Relaxed surfaces of ZrWC2 (R-3m)

Miller indices refer to the conventional cell with roughly a = 3.2 Å, c = 15.7 Å. A slab's termination, or an adsorbate's site, needn't be the most stable one. Unless it was free, the lattice is the bulk crystal's, which may come from another functional.

A (10-14) slab (14 C, 7 W and 7 Zr atoms), relaxed in r2SCAN:
28
Lattice="3.1871 0 0 0 6.3895 0 0 0 28.6457" pbc="T T F"
C 0 3.341 7.51
C 0 6.299 7.534
Zr 1.594 1.601 7.577
W 1.594 4.83 7.786
C 1.594 1.522 9.802
C 1.594 4.857 9.753
W 0 0.067 9.867
Zr 0 3.125 9.878
C 0 0.069 12.027
W 1.594 1.593 12.042
Zr 1.594 4.792 12.069
C 0 3.122 12.151
Zr 0 0 14.323
C 1.594 1.673 14.26
W 0 3.195 14.323
C 1.594 4.716 14.386
C 0 3.268 16.495
Zr 1.594 1.597 16.577
W 1.594 4.796 16.604
C 0 6.32 16.618
Zr 0 3.264 18.768
C 1.594 4.868 18.844
W 0 6.322 18.779
C 1.594 1.533 18.893
W 1.594 1.56 20.86
C 0 0.09 21.112
C 0 3.048 21.135
Zr 1.594 4.789 21.069
